Relaxed structures: Pnma TiSi(001) on P4/ncc Sr3SiO5(101)

4 cells of TiSi(001) on 1 of Sr3SiO5(101), with [010] along [010]; the film is strained by −1.5% and −4.8% in the plane and +1.6% along its normal. The learned potential PET-MAD placed the film on the substrate, for up to three pairs of terminations. DFT then relaxed up to 6 Å on each side of the interface, with the rest of the substrate held and the rest of the film rigid, and the same atoms of each slab alone.

The interface (70 O, 54 Si, 42 Sr and 40 Ti atoms), relaxed in r2SCAN+rVV10:
206
Lattice="6.9025 0 0 0 12.8065 0 0 0 46.08" pbc="T T F"
O 0.039 10.204 6.794
O 4.913 7.38 6.878
O 1.435 1.945 6.987
Sr 4.877 10.963 7.278
Sr 1.24 4.508 7.525
O 2.392 6.673 7.54
O 6.032 0.419 7.572
Sr 0.262 8.153 7.648
O 6.032 3.084 7.787
Si 3.61 7.797 7.751
O 3.035 9.324 7.76
Si 0.074 1.722 7.858
Sr 3.732 1.694 7.995
Sr 1.332 11.625 7.953
Sr 4.837 5.219 8.259
O 3.433 12.399 8.962
O 2.819 3.827 9.205
O 0.006 5.536 9.316
O 4.115 7.47 9.295
O 0.599 1.483 9.405
O 5.654 10.284 9.595
Sr 2.15 6.468 10.32
O 0.731 8.526 10.262
Sr 5.641 12.787 10.316
O 4.463 2.217 10.534
Sr 3.366 9.832 10.477
Si 6.835 9.906 10.646
O 0.984 11.162 10.608
Si 3.455 3.498 10.692
Sr 6.849 3.432 10.791
Sr 2.138 0.495 11.055
O 4.251 4.858 11.096
Sr 5.6 7.003 11.094
O 2.375 3.058 11.84
O 3.451 7.875 11.995
O 6.178 9.651 12.136
O 4.176 12.027 12.157
O 0 0.997 12.298
O 1.076 5.813 12.453
Sr 4.731 1.924 13.224
O 6.178 3.948 13.23
Sr 1.28 8.327 13.224
O 2.375 10.541 13.526
Si 0 5.366 13.6
Sr 3.451 5.429 13.559
Sr 0 11.706 13.641
Si 3.451 11.769 13.6
O 5.826 6.595 13.674
O 2.726 0.381 13.97
Sr 1.28 2.405 13.976
Sr 4.731 8.808 13.976
O 4.527 11.322 14.747
O 3.451 3.332 14.902
O 0.725 5.108 15.043
O 2.726 7.484 15.064
O 0 9.26 15.205
O 5.826 1.27 15.36
Sr 5.623 3.784 16.131
Sr 2.172 10.187 16.131
O 0.725 12.211 16.137
O 4.527 5.997 16.433
Si 0 0.823 16.507
Sr 3.451 0.886 16.466
Sr 0 7.163 16.548
Si 3.451 7.226 16.507
O 1.076 2.051 16.581
Sr 2.172 4.265 16.883
O 4.176 8.644 16.877
Sr 5.623 10.668 16.883
O 2.375 6.779 17.654
O 3.451 11.595 17.809
O 6.178 0.565 17.95
O 4.176 2.941 17.971
O 0 4.717 18.113
O 1.076 9.534 18.267
Sr 4.731 5.644 19.038
O 6.178 7.668 19.044
Sr 1.28 12.048 19.038
O 2.375 1.454 19.34
Si 3.451 2.683 19.414
Si 0 9.086 19.414
Sr 3.451 9.15 19.374
Sr 0 2.62 19.455
O 5.826 10.315 19.488
O 2.726 4.101 19.784
Sr 1.28 6.125 19.79
Sr 4.731 12.528 19.79
O 4.527 2.236 20.561
O 3.451 7.052 20.716
O 0.725 8.828 20.857
O 2.726 11.204 20.878
O 0.017 0.21 20.957
O 5.756 4.987 21.392
O 0.797 3.192 21.861
Sr 2.124 1.092 22.006
Sr 5.617 7.511 21.969
O 4.46 9.693 22.339
Si 3.461 10.986 22.322
Si 0.067 4.54 22.402
Sr 3.382 4.65 22.368
O 1.096 5.811 22.441
Sr 6.834 10.978 22.358
Sr 5.609 1.644 22.634
Sr 2.193 8.099 22.636
O 4.307 12.352 22.6
O 2.316 10.768 23.46
O 3.512 2.347 23.774
O 4.009 6.949 23.785
O 0.55 0.83 23.939
O 6.445 4.198 23.928
O 0.117 8.373 23.913
O 6.366 11.363 24.833
O 2.896 4.942 25.034
Sr 5.04 9.137 24.977
Sr 1.573 2.842 25.122
Sr 0.291 6.308 25.234
Sr 3.631 12.503 25.232
Si 0.013 0.029 25.265
Si 3.514 6.427 25.265
Sr 4.844 3.452 25.617
Sr 1.345 9.881 25.584
O 5.65 0.849 25.923
O 2.348 7.409 25.857
O 4.895 6.529 26.146
O 1.365 0.025 26.195
O 3.548 10.332 26.31
Si 3.565 9.47 27.809
Ti 1.716 0.817 28.042
Ti 5.262 0.959 28.034
Si 0.086 2.767 28.03
Ti 5.144 7.334 28.044
Si 3.423 2.605 28.086
Ti 1.901 7.515 28.072
Si 6.872 9.077 28.092
Si 0.077 5.816 28.902
Si 3.514 12.11 28.928
Si 3.481 5.782 29.06
Si 0.019 12.141 29.088
Ti 5.206 3.927 29.348
Ti 1.777 3.949 29.385
Ti 1.755 10.304 29.404
Ti 5.233 10.338 29.459
Ti 0.042 1.766 30.518
Ti 3.48 1.767 30.53
Ti 0.029 8.169 30.522
Ti 3.496 8.171 30.537
Si 5.237 6.344 30.564
Si 1.749 6.376 30.575
Si 1.783 12.737 30.58
Si 5.192 12.772 30.587
Si 5.213 3.151 31.744
Si 1.764 3.148 31.755
Ti 0.044 4.974 31.791
Ti 3.486 4.99 31.791
Si 1.76 9.548 31.767
Si 5.218 9.54 31.783
Ti 0.031 11.39 31.804
Ti 3.495 11.363 31.803
Ti 1.761 0.739 33.072
Ti 5.217 0.743 33.075
Ti 1.765 7.14 33.068
Ti 5.212 7.136 33.066
Si 0.037 2.547 33.199
Si 3.488 2.547 33.199
Si 0.037 8.95 33.199
Si 3.488 8.95 33.199
Si 0.037 5.749 34.261
Si 3.489 5.749 34.261
Si 0.037 12.152 34.261
Si 3.489 12.152 34.261
Ti 1.762 3.956 34.362
Ti 5.214 3.956 34.362
Ti 1.762 10.359 34.362
Ti 5.214 10.359 34.362
Ti 0.038 1.736 35.628
Ti 3.489 1.736 35.628
Ti 0.038 8.14 35.628
Ti 3.489 8.14 35.628
Si 1.763 6.344 35.699
Si 5.215 6.344 35.699
Si 1.763 12.747 35.699
Si 5.215 12.747 35.699
Si 1.763 3.128 36.806
Si 5.214 3.128 36.806
Si 1.763 9.531 36.806
Si 5.214 9.531 36.806
Ti 0.037 4.943 36.87
Ti 3.488 4.943 36.87
Ti 0.037 11.346 36.87
Ti 3.488 11.346 36.87
Ti 1.762 0.739 38.093
Ti 5.213 0.739 38.093
Ti 1.762 7.142 38.093
Ti 5.213 7.142 38.093
Si 0.036 2.536 38.403
Si 3.487 2.536 38.403
Si 0.036 8.939 38.403
Si 3.487 8.939 38.403
Ti 1.762 4.151 39.243
Ti 5.213 4.151 39.243
Ti 1.762 10.555 39.243
Ti 5.213 10.555 39.243
Si 0.035 5.869 39.35
Si 3.486 5.869 39.35
Si 0.035 12.272 39.35
Si 3.486 12.272 39.35

The strained slab of Pnma TiSi(001) alone (40 Si and 40 Ti atoms), relaxed in r2SCAN+rVV10:
80
Lattice="6.9025 0 0 0 12.8065 0 0 0 25.6" pbc="T T F"
Si 0.055 2.807 7.081
Si 3.506 2.808 7.081
Si 0.055 9.211 7.082
Si 3.506 9.211 7.081
Ti 1.78 1.076 7.242
Ti 5.231 1.076 7.242
Ti 1.78 7.479 7.242
Ti 5.231 7.479 7.242
Si 0.055 5.833 8.044
Si 3.506 5.833 8.044
Si 0.055 12.236 8.043
Si 3.506 12.236 8.044
Ti 1.78 4.008 8.441
Ti 5.232 4.008 8.441
Ti 1.78 10.412 8.441
Ti 5.232 10.412 8.441
Ti 0.055 1.835 9.602
Ti 3.506 1.835 9.602
Ti 0.055 8.238 9.602
Ti 3.506 8.238 9.602
Si 1.78 0.015 9.661
Si 5.232 0.015 9.661
Si 1.78 6.418 9.661
Si 5.232 6.418 9.661
Si 1.781 3.222 10.827
Si 5.232 3.222 10.827
Si 1.781 9.625 10.827
Si 5.232 9.625 10.827
Ti 0.055 5.05 10.871
Ti 3.506 5.049 10.871
Ti 0.055 11.453 10.871
Ti 3.506 11.453 10.871
Ti 1.781 0.814 12.145
Ti 5.232 0.814 12.145
Ti 1.781 7.217 12.145
Ti 5.232 7.217 12.145
Si 0.055 2.623 12.27
Si 3.506 2.623 12.27
Si 0.055 9.027 12.27
Si 3.506 9.027 12.27
Si 0.055 5.826 13.332
Si 3.506 5.826 13.332
Si 0.055 12.229 13.332
Si 3.506 12.229 13.332
Ti 1.78 4.033 13.433
Ti 5.231 4.033 13.433
Ti 1.78 10.436 13.433
Ti 5.231 10.436 13.433
Ti 0.055 1.813 14.698
Ti 3.507 1.813 14.698
Ti 0.055 8.217 14.698
Ti 3.507 8.217 14.698
Si 1.781 0.018 14.769
Si 5.232 0.018 14.769
Si 1.781 6.421 14.769
Si 5.232 6.421 14.769
Si 1.78 3.205 15.877
Si 5.232 3.205 15.877
Ti 0.055 5.02 15.94
Ti 3.506 5.02 15.94
Si 1.78 9.608 15.877
Si 5.232 9.608 15.877
Ti 0.055 11.423 15.94
Ti 3.506 11.423 15.94
Ti 1.779 0.816 17.164
Ti 5.231 0.816 17.164
Ti 1.779 7.219 17.164
Ti 5.231 7.219 17.164
Si 0.054 2.613 17.473
Si 3.505 2.613 17.473
Si 0.054 9.016 17.473
Si 3.505 9.016 17.473
Ti 1.779 4.228 18.314
Ti 5.231 4.228 18.314
Ti 1.779 10.632 18.314
Ti 5.231 10.632 18.314
Si 0.053 5.946 18.42
Si 3.504 5.946 18.42
Si 0.053 12.349 18.42
Si 3.504 12.349 18.42

The interface (70 O, 54 Si, 42 Sr and 40 Ti atoms), relaxed in r2SCAN+rVV10:
206
Lattice="6.9025 0 0 0 12.8065 0 0 0 46.08" pbc="T T F"
O 3.534 3.871 6.723
O 4.79 8.494 6.964
O 1.488 1.2 7.095
Sr 1.462 4.569 7.249
O 2.409 6.963 7.554
Sr 4.686 11.008 7.596
O 5.939 0.323 7.715
Sr 3.76 1.854 7.793
O 6.424 3.02 7.94
Si 3.482 8.158 7.886
Si 0.165 1.524 7.958
Sr 4.738 5.146 8.13
O 2.616 9.567 8.093
Sr 0.108 8.036 8.154
Sr 1.379 11.719 8.364
O 6.867 5.875 9.196
O 3.454 12.253 9.2
O 4.155 7.676 9.319
O 2.54 3.96 9.449
O 0.629 1.247 9.529
O 5.985 10.261 9.515
Sr 5.593 0.062 10.434
Sr 2.205 6.45 10.382
O 4.439 2.294 10.514
O 0.827 8.516 10.519
Sr 0.039 3.459 10.648
Sr 3.406 9.89 10.747
Si 3.406 3.544 10.766
Si 0.044 9.915 10.811
O 1.066 11.172 10.896
Sr 2.171 0.564 11.226
O 4.243 4.891 11.168
Sr 5.581 6.952 11.174
O 2.375 3.058 11.938
O 3.451 7.875 12.093
O 6.178 9.651 12.234
O 4.176 12.027 12.256
O 0 0.997 12.397
O 1.076 5.813 12.552
Sr 4.731 1.924 13.323
O 6.178 3.948 13.328
Sr 1.28 8.327 13.323
O 2.375 10.541 13.624
Si 0 5.366 13.698
Sr 3.451 5.429 13.658
Sr 0 11.706 13.739
Si 3.451 11.769 13.698
O 5.826 6.595 13.773
O 2.726 0.381 14.069
Sr 1.28 2.405 14.074
Sr 4.731 8.808 14.074
O 4.527 11.322 14.845
O 3.451 3.332 15
O 0.725 5.108 15.141
O 2.726 7.484 15.163
O 0 9.26 15.304
O 5.826 1.27 15.459
Sr 5.623 3.784 16.23
Sr 2.172 10.187 16.23
O 0.725 12.211 16.235
O 4.527 5.997 16.531
Si 0 0.823 16.605
Sr 3.451 0.886 16.565
Sr 0 7.163 16.646
Si 3.451 7.226 16.605
O 1.076 2.051 16.68
Sr 2.172 4.265 16.981
O 4.176 8.644 16.976
Sr 5.623 10.668 16.981
O 2.375 6.779 17.752
O 3.451 11.595 17.907
O 6.178 0.565 18.048
O 4.176 2.941 18.07
O 0 4.717 18.211
O 1.076 9.534 18.366
Sr 4.731 5.644 19.137
O 6.178 7.668 19.142
Sr 1.28 12.048 19.137
O 2.375 1.454 19.438
Si 3.451 2.683 19.512
Si 0 9.086 19.512
Sr 3.451 9.15 19.472
Sr 0 2.62 19.553
O 5.826 10.315 19.587
O 2.726 4.101 19.883
Sr 1.28 6.125 19.888
Sr 4.731 12.528 19.888
O 4.527 2.236 20.659
O 3.451 7.052 20.814
O 0.037 0.188 21.048
O 0.725 8.828 20.955
O 2.726 11.204 20.977
O 5.96 5.056 21.147
O 0.79 3.138 21.958
Sr 2.12 1.082 22.09
Sr 5.601 7.487 22.058
O 4.505 9.616 22.303
Si 0.009 4.505 22.357
Si 3.524 10.904 22.383
Sr 3.484 4.589 22.507
Sr 6.861 10.953 22.461
O 1.087 5.72 22.631
O 4.413 12.249 22.639
Sr 5.663 1.629 22.703
Sr 2.185 8.06 22.708
O 5.928 4.217 23.625
O 2.511 10.627 23.658
O 3.966 7.015 23.92
O 0.538 0.683 23.983
O 3.564 1.977 24.024
O 0.105 8.364 24.13
O 3.154 4.773 25.019
O 6.528 11.183 24.965
Sr 3.731 12.556 25.041
Sr 0.317 6.069 25.069
Sr 5.09 9.054 25.282
Si 0.14 12.683 25.34
Si 3.623 6.287 25.357
Sr 1.827 2.584 25.645
Sr 4.995 3.168 25.801
Sr 1.44 9.583 25.872
O 5.811 0.669 26.097
O 2.397 7.125 26.087
O 1.563 0.036 26.156
O 5.038 6.578 26.151
O 0.184 4.023 26.337
Si 0.243 4.59 27.941
Si 3.705 11.005 27.959
Ti 5.4 0.092 28.07
Ti 5.371 6.385 28.14
Ti 1.956 6.495 28.086
Ti 1.919 12.756 28.135
Si 3.609 4.638 28.229
Si 0.148 11.055 28.276
Si 3.642 1.697 28.865
Si 0.203 8.061 28.929
Si 0.218 1.625 29.11
Si 3.666 7.984 29.156
Ti 1.905 3.451 29.494
Ti 5.4 3.469 29.486
Ti 5.354 9.823 29.466
Ti 1.956 9.855 29.456
Ti 3.669 11.997 30.507
Si 1.981 1.034 30.626
Si 5.342 1.048 30.613
Ti 0.215 5.603 30.581
Si 1.892 7.444 30.642
Ti 3.658 5.647 30.655
Si 5.431 7.429 30.653
Ti 0.209 12.059 30.667
Ti 0.212 2.391 31.847
Si 1.931 4.239 31.842
Si 5.393 4.24 31.841
Si 1.948 10.648 31.823
Si 5.377 10.646 31.823
Ti 3.662 2.422 31.885
Ti 0.211 8.828 31.878
Ti 3.664 8.795 31.856
Ti 1.933 0.247 33.137
Ti 5.391 0.249 33.132
Ti 5.384 6.65 33.144
Ti 1.94 6.652 33.138
Si 0.211 4.841 33.27
Si 3.662 4.841 33.27
Si 0.211 11.245 33.27
Si 3.662 11.245 33.27
Si 0.211 1.639 34.332
Si 3.662 1.639 34.332
Si 0.211 8.042 34.332
Si 3.662 8.042 34.332
Ti 1.936 3.432 34.433
Ti 5.387 3.432 34.433
Ti 1.936 9.835 34.433
Ti 5.387 9.835 34.433
Ti 0.211 5.651 35.699
Ti 3.663 5.651 35.699
Ti 0.211 12.055 35.699
Ti 3.663 12.055 35.699
Si 1.937 1.044 35.77
Si 5.388 1.044 35.77
Si 1.937 7.447 35.77
Si 5.388 7.447 35.77
Ti 0.211 2.445 36.941
Ti 3.662 2.445 36.941
Si 1.936 4.26 36.877
Si 5.388 4.26 36.877
Ti 0.211 8.848 36.941
Ti 3.662 8.848 36.941
Si 1.936 10.663 36.877
Si 5.388 10.663 36.877
Ti 1.935 0.245 38.164
Ti 5.387 0.245 38.164
Ti 1.935 6.649 38.164
Ti 5.387 6.649 38.164
Si 0.21 4.852 38.474
Si 3.661 4.852 38.474
Si 0.21 11.255 38.474
Si 3.661 11.255 38.474
Ti 1.935 3.236 39.314
Ti 5.387 3.236 39.314
Ti 1.935 9.64 39.314
Ti 5.387 9.64 39.314
Si 0.209 1.519 39.421
Si 3.66 1.519 39.421
Si 0.209 7.922 39.421
Si 3.66 7.922 39.421
